Cubic Ra2PbTeO6 from first principles

The starting structure is a guess, made by putting other elements into another crystal's structure, with its cell estimated from like compounds, by learned potentials and a fit to DFT's volumes.

Structure relaxed by HSE06 in our DFT code. Also run on that structure: MS-B86bl (VASP). Relaxed separately: r2SCAN (our DFT code) and the machine-learned potential PET-MAD-S 1.6.

Computing times, on virtual CPUs of a shared AMD EPYC server
Method | k-points | One run
HSE06 (our DFT code) | 5×5×5 | 42 s on 4 CPUs
HSE06 (VASP) | 3×3×3 | not given
r2SCAN (our DFT code) | 5×5×5 | 35 s on 1 CPU
MS-B86bl (VASP) | 5×5×5 | not given
r2SCAN+rVV10 (our DFT code) | 5×5×5 | 15 s on 1 CPU
HISS (our DFT code) | 3×3×3 | 66 s on 1 CPU
PET-MAD-S 1.6 | n/a | under 1 s on 1 CPU
One run is the wall time to compute the 10-atom cell from scratch, at fixed geometry with those k-points, plus any analysis of its bands, orbitals and charges, which differs between methods. Semilocal runs correct the energies, forces and stresses of HSE06 (VASP) and HISS (our DFT code) for a coarse k-mesh, and a single run's time leaves them out.

Spin-orbit coupling is left out of the properties listed below, though the crystal holds Pb, Ra and Te. MS-B86bl is a meta-GGA “made simple”, meant for molecules on metals. MS-B86bl typically makes a semiconductor's gap 0.8 eV too narrow.

Property | Method and value
Band gap (eV) | HSE06 gives 2.89, r2SCAN gives 2.26, MS-B86bl gives 2.03
Formation energy (eV/atom) | HSE06 gives −1.847, r2SCAN gives −2.056
Volume per atom (Å³) | HSE06 gives 16.69, r2SCAN gives 16.76, PET-MAD-S 1.6 gives 17.03
Bulk modulus (GPa) | PET-MAD-S 1.6 gives 107
Harmonic-mean electron mass (m_e) | r2SCAN gives 0.368, MS-B86bl gives 0.363
Harmonic-mean hole mass (m_e) | r2SCAN gives 0.64, MS-B86bl gives 0.62
Shear modulus (GPa) | PET-MAD-S 1.6 gives 35

In HSE06 the gap is indirect.

At 0 K, PBEsol in our DFT code finds it unstable, with imaginary vibration at the zone centre (down to 82i cm⁻¹).

The crystal is cubic (Fm-3m). Its primitive cell in extended XYZ format, in Å:
10
Lattice="0 4.3703 4.3703 4.3703 0 4.3703 4.3703 4.3703 0" pbc="T T T"
O 2.437 4.37 4.37
O 6.304 4.37 4.37
O 4.37 2.437 4.37
O 4.37 6.304 4.37
O 4.37 4.37 2.437
O 4.37 4.37 6.304
Te 4.37 4.37 4.37
Pb 0 0 0
Ra 2.185 2.185 2.185
Ra 6.555 6.555 6.555

Te has 6 O at 1.93 Å; Pb has 6 O at 2.44 Å.